Relaxed structures from a DFT study of (CH3)3CNH2 adsorbed on Si-terminated tetragonal MoSi2(112)

They can include metastable forms and reference structures, such as a clean host or a free molecule. Learned potentials proposed many of the starting structures, and made any amorphous part.

A slab (C4H11Mo24NSi60), relaxed in rev-vdW-DF2 with the first 48 atoms held:
100
Lattice="12.8556 0 0 -3.222 9.6417 0 0 0 27.5" pbc="T T F"
Si 3.178 3.18 6
Si 9.606 3.18 6
Si -0.039 6.394 6
Si 6.389 6.394 6
Si 3.172 9.608 6
Si 9.6 9.608 6
Si 5.609 2.397 6.673
Si 12.036 2.397 6.673
Si 2.392 5.611 6.673
Si 8.82 5.611 6.673
Si -0.825 8.825 6.673
Si 5.603 8.825 6.673
Mo 1.581 1.583 7.321
Mo 8.009 1.583 7.321
Mo 4.793 4.797 7.321
Mo 11.22 4.797 7.321
Mo 1.576 8.011 7.321
Mo 8.004 8.011 7.321
Si 3.982 0.769 7.968
Si 10.41 0.769 7.968
Si 0.765 3.983 7.968
Si 7.193 3.983 7.968
Si 3.977 7.197 7.968
Si 10.404 7.197 7.968
Si 3.196 3.199 8.641
Si 9.624 3.199 8.641
Si -0.02 6.413 8.641
Si 6.407 6.413 8.641
Si 3.191 9.627 8.641
Si 9.619 9.627 8.641
Mo 5.597 2.385 9.289
Mo 12.024 2.385 9.289
Mo 2.38 5.599 9.289
Mo 8.808 5.599 9.289
Mo -0.836 8.813 9.289
Mo 5.591 8.813 9.289
Si 1.57 1.571 9.937
Si 7.997 1.571 9.937
Si 4.781 4.785 9.937
Si 11.209 4.785 9.937
Si 1.564 7.999 9.937
Si 7.992 7.999 9.937
Si 4 0.787 10.609
Si 10.428 0.787 10.609
Si 0.784 4.001 10.609
Si 7.212 4.001 10.609
Si 3.995 7.215 10.609
Si 10.423 7.215 10.609
Mo 3.187 3.189 11.262
Mo 9.62 3.193 11.274
Mo -0.025 6.4 11.259
Mo 6.401 6.405 11.265
Mo 3.183 9.618 11.26
Mo 9.609 9.618 11.262
Si 8.818 5.625 11.833
Si -0.82 8.833 11.847
Si 5.603 2.401 11.851
Si 12.037 2.397 11.853
Si 2.391 5.616 11.853
Si 5.603 8.83 11.856
Si 1.591 1.567 12.727
Si 8.015 1.568 12.723
Si 4.796 4.782 12.732
Si 11.244 4.794 12.705
Si 1.584 7.997 12.735
Si 8.014 7.997 12.738
Mo 4.024 0.809 13.176
Mo 10.452 0.808 13.178
Mo 0.804 4.022 13.171
Mo 7.23 4.021 13.166
Mo -2.409 7.226 13.164
Mo 4.019 7.237 13.168
Si 6.429 6.362 13.85
Si 3.218 3.156 13.859
Si 9.634 3.151 13.853
Si 0.002 6.367 13.855
Si 3.218 9.582 13.854
Si 9.642 9.564 13.859
Si -0.589 2.285 14.33
Si 5.835 2.308 14.328
Si 2.595 5.527 14.337
Si -0.632 8.739 14.317
Si 5.806 8.734 14.346
Si 9.069 5.476 14.361
H -1.523 5.128 16.199
N 8.606 5.362 16.316
H 8.226 4.405 16.401
H 7.793 5.989 16.42
H 10.298 7.459 16.465
H 10.651 3.748 17.099
C 10.865 4.828 17.15
C 9.599 5.636 17.429
C 9.882 7.137 17.43
H 8.963 7.715 17.621
H -1.262 4.995 17.956
H -2.248 7.377 18.221
H 8.726 4.12 18.737
C 8.95 5.198 18.744
H 8.014 5.749 18.93
H 9.632 5.396 19.583

A slab (C4H11Mo24NSi60), relaxed in rev-vdW-DF2 with the first 48 atoms held:
100
Lattice="12.8556 0 0 -3.222 9.6417 0 0 0 27.5" pbc="T T F"
Si 3.178 3.18 6
Si 9.606 3.18 6
Si -0.039 6.394 6
Si 6.389 6.394 6
Si 3.172 9.608 6
Si 9.6 9.608 6
Si 5.609 2.397 6.673
Si 12.036 2.397 6.673
Si 2.392 5.611 6.673
Si 8.82 5.611 6.673
Si -0.825 8.825 6.673
Si 5.603 8.825 6.673
Mo 1.581 1.583 7.321
Mo 8.009 1.583 7.321
Mo 4.793 4.797 7.321
Mo 11.22 4.797 7.321
Mo 1.576 8.011 7.321
Mo 8.004 8.011 7.321
Si 3.982 0.769 7.968
Si 10.41 0.769 7.968
Si 0.765 3.983 7.968
Si 7.193 3.983 7.968
Si 3.977 7.197 7.968
Si 10.404 7.197 7.968
Si 3.196 3.199 8.641
Si 9.624 3.199 8.641
Si -0.02 6.413 8.641
Si 6.407 6.413 8.641
Si 3.191 9.627 8.641
Si 9.619 9.627 8.641
Mo 5.597 2.385 9.289
Mo 12.024 2.385 9.289
Mo 2.38 5.599 9.289
Mo 8.808 5.599 9.289
Mo -0.836 8.813 9.289
Mo 5.591 8.813 9.289
Si 1.57 1.571 9.937
Si 7.997 1.571 9.937
Si 4.781 4.785 9.937
Si 11.209 4.785 9.937
Si 1.564 7.999 9.937
Si 7.992 7.999 9.937
Si 4 0.787 10.609
Si 10.428 0.787 10.609
Si 0.784 4.001 10.609
Si 7.212 4.001 10.609
Si 3.995 7.215 10.609
Si 10.423 7.215 10.609
Mo 3.191 3.186 11.258
Mo 9.618 3.191 11.265
Mo -0.03 6.404 11.262
Mo 6.4 6.404 11.26
Mo 3.181 9.616 11.262
Mo 9.614 9.62 11.274
Si 12.034 2.411 11.833
Si 2.397 5.619 11.848
Si 5.607 2.402 11.853
Si 8.82 5.616 11.856
Si -0.824 8.825 11.854
Si 5.597 8.828 11.851
Si 1.604 1.581 12.706
Si 8.012 1.568 12.732
Si 4.8 4.783 12.735
Si 11.23 4.784 12.739
Si 1.585 7.995 12.728
Si 8.009 7.996 12.723
Mo 4.02 0.808 13.171
Mo 10.446 0.807 13.165
Mo 0.807 4.013 13.165
Mo 7.235 4.024 13.168
Mo -2.409 7.236 13.178
Mo 4.019 7.237 13.176
Si 9.645 3.149 13.849
Si 3.219 3.154 13.854
Si 0.003 6.353 13.858
Si 6.434 6.368 13.854
Si 3.212 9.584 13.859
Si 9.629 9.58 13.853
Si 5.811 2.313 14.337
Si 2.582 5.526 14.318
Si 9.02 5.523 14.346
Si -0.599 8.717 14.332
Si 5.828 8.737 14.328
Si -0.576 2.265 14.362
H 1.69 2.017 16.207
N 11.816 2.135 16.317
H 11.481 1.162 16.405
H 10.974 2.724 16.416
H 0.556 4.306 16.457
H 1.07 0.617 17.121
C 1.236 1.706 17.161
C -0.064 2.46 17.432
C 0.151 3.972 17.423
H -0.795 4.51 17.605
H 1.957 1.912 17.966
H 0.861 4.251 18.214
H 11.981 0.915 18.747
C 12.157 2.003 18.748
H 11.198 2.513 18.927
H -0.029 2.236 19.587

A slab (C4H11Mo24NSi60), relaxed in rev-vdW-DF2 with the first 48 atoms held:
100
Lattice="12.8556 0 0 -3.222 9.6417 0 0 0 27.5" pbc="T T F"
Si 3.178 3.18 6
Si 9.606 3.18 6
Si -0.039 6.394 6
Si 6.389 6.394 6
Si 3.172 9.608 6
Si 9.6 9.608 6
Si 5.609 2.397 6.673
Si 12.036 2.397 6.673
Si 2.392 5.611 6.673
Si 8.82 5.611 6.673
Si -0.825 8.825 6.673
Si 5.603 8.825 6.673
Mo 1.581 1.583 7.321
Mo 8.009 1.583 7.321
Mo 4.793 4.797 7.321
Mo 11.22 4.797 7.321
Mo 1.576 8.011 7.321
Mo 8.004 8.011 7.321
Si 3.982 0.769 7.968
Si 10.41 0.769 7.968
Si 0.765 3.983 7.968
Si 7.193 3.983 7.968
Si 3.977 7.197 7.968
Si 10.404 7.197 7.968
Si 3.196 3.199 8.641
Si 9.624 3.199 8.641
Si -0.02 6.413 8.641
Si 6.407 6.413 8.641
Si 3.191 9.627 8.641
Si 9.619 9.627 8.641
Mo 5.597 2.385 9.289
Mo 12.024 2.385 9.289
Mo 2.38 5.599 9.289
Mo 8.808 5.599 9.289
Mo -0.836 8.813 9.289
Mo 5.591 8.813 9.289
Si 1.57 1.571 9.937
Si 7.997 1.571 9.937
Si 4.781 4.785 9.937
Si 11.209 4.785 9.937
Si 1.564 7.999 9.937
Si 7.992 7.999 9.937
Si 4 0.787 10.609
Si 10.428 0.787 10.609
Si 0.784 4.001 10.609
Si 7.212 4.001 10.609
Si 3.995 7.215 10.609
Si 10.423 7.215 10.609
Mo 3.189 3.19 11.26
Mo 9.614 3.191 11.262
Mo -0.03 6.403 11.261
Mo 6.404 6.408 11.275
Mo 3.184 9.618 11.265
Mo 9.614 9.613 11.257
Si 12.042 2.404 11.85
Si 5.597 8.842 11.832
Si 5.609 2.401 11.856
Si 2.386 5.614 11.853
Si 8.821 5.609 11.856
Si -0.826 8.83 11.853
Si 1.589 1.57 12.737
Si 8.019 1.567 12.744
Si 4.794 4.78 12.724
Si 11.229 4.78 12.727
Si 1.578 7.996 12.731
Si 8.033 8.011 12.697
Mo 4.024 0.809 13.168
Mo 10.453 0.798 13.163
Mo 0.806 4.021 13.178
Mo 7.235 4.021 13.179
Mo -2.413 7.235 13.171
Mo 4.01 7.233 13.164
Si 6.414 6.355 13.846
Si 9.646 3.134 13.861
Si 3.22 3.155 13.856
Si 0 6.369 13.858
Si 3.213 9.575 13.851
Si 9.644 9.584 13.852
Si -0.641 2.31 14.325
Si 5.803 2.31 14.346
Si 2.607 5.529 14.332
Si 9.051 5.497 14.336
Si -0.624 8.741 14.337
Si 5.876 8.663 14.35
H 8.098 8.055 16.214
N 5.457 8.84 16.312
H 8.645 0.223 16.427
H 4.483 8.509 16.398
H 6.346 6.242 16.547
C 7.765 8.537 17.147
H 7.949 9.619 17.059
C 6.294 8.242 17.431
C 6.021 6.74 17.473
H 4.95 6.529 17.619
H 8.382 8.148 17.97
H 6.577 6.291 18.309
H 9.243 0.351 18.709
C 5.844 8.906 18.736
H 4.775 8.729 18.926
H 6.413 8.494 19.582

A slab (C4H11Mo24NSi60), relaxed in rev-vdW-DF2 with the first 48 atoms held:
100
Lattice="12.8556 0 0 -3.222 9.6417 0 0 0 27.5" pbc="T T F"
Si 3.178 3.18 6
Si 9.606 3.18 6
Si -0.039 6.394 6
Si 6.389 6.394 6
Si 3.172 9.608 6
Si 9.6 9.608 6
Si 5.609 2.397 6.673
Si 12.036 2.397 6.673
Si 2.392 5.611 6.673
Si 8.82 5.611 6.673
Si -0.825 8.825 6.673
Si 5.603 8.825 6.673
Mo 1.581 1.583 7.321
Mo 8.009 1.583 7.321
Mo 4.793 4.797 7.321
Mo 11.22 4.797 7.321
Mo 1.576 8.011 7.321
Mo 8.004 8.011 7.321
Si 3.982 0.769 7.968
Si 10.41 0.769 7.968
Si 0.765 3.983 7.968
Si 7.193 3.983 7.968
Si 3.977 7.197 7.968
Si 10.404 7.197 7.968
Si 3.196 3.199 8.641
Si 9.624 3.199 8.641
Si -0.02 6.413 8.641
Si 6.407 6.413 8.641
Si 3.191 9.627 8.641
Si 9.619 9.627 8.641
Mo 5.597 2.385 9.289
Mo 12.024 2.385 9.289
Mo 2.38 5.599 9.289
Mo 8.808 5.599 9.289
Mo -0.836 8.813 9.289
Mo 5.591 8.813 9.289
Si 1.57 1.571 9.937
Si 7.997 1.571 9.937
Si 4.781 4.785 9.937
Si 11.209 4.785 9.937
Si 1.564 7.999 9.937
Si 7.992 7.999 9.937
Si 4 0.787 10.609
Si 10.428 0.787 10.609
Si 0.784 4.001 10.609
Si 7.212 4.001 10.609
Si 3.995 7.215 10.609
Si 10.423 7.215 10.609
Mo 3.187 3.189 11.262
Mo 9.62 3.193 11.274
Mo -0.025 6.4 11.259
Mo 6.401 6.405 11.266
Mo 3.183 9.618 11.26
Mo 9.609 9.618 11.262
Si 8.818 5.625 11.833
Si -0.82 8.833 11.847
Si 5.603 2.401 11.851
Si 12.037 2.397 11.853
Si 2.391 5.616 11.853
Si 5.603 8.83 11.856
Si 1.591 1.567 12.727
Si 8.015 1.568 12.723
Si 4.796 4.782 12.732
Si 11.243 4.794 12.705
Si 1.584 7.997 12.735
Si 8.014 7.997 12.738
Mo 4.024 0.809 13.176
Mo 10.452 0.808 13.178
Mo 0.804 4.022 13.171
Mo 7.23 4.021 13.166
Mo -2.409 7.226 13.164
Mo 4.019 7.237 13.168
Si 6.429 6.362 13.85
Si 3.218 3.155 13.859
Si 9.634 3.151 13.853
Si 0.002 6.367 13.855
Si 3.218 9.582 13.854
Si 9.642 9.564 13.859
Si -0.59 2.286 14.33
Si 5.835 2.308 14.328
Si 2.595 5.526 14.337
Si -0.632 8.738 14.317
Si 5.806 8.734 14.346
Si 9.069 5.476 14.361
H -1.523 5.141 16.199
N 8.606 5.359 16.316
H 8.232 4.401 16.402
H 7.789 5.982 16.419
H 10.285 7.468 16.465
H 10.662 3.759 17.103
C 10.868 4.841 17.151
C 9.597 5.64 17.43
C 9.869 7.143 17.43
H 8.946 7.716 17.618
H -1.259 5.014 17.956
H -2.264 7.389 18.221
H 8.732 4.12 18.737
C 8.95 5.199 18.744
H 8.012 5.745 18.931
H 9.632 5.4 19.583
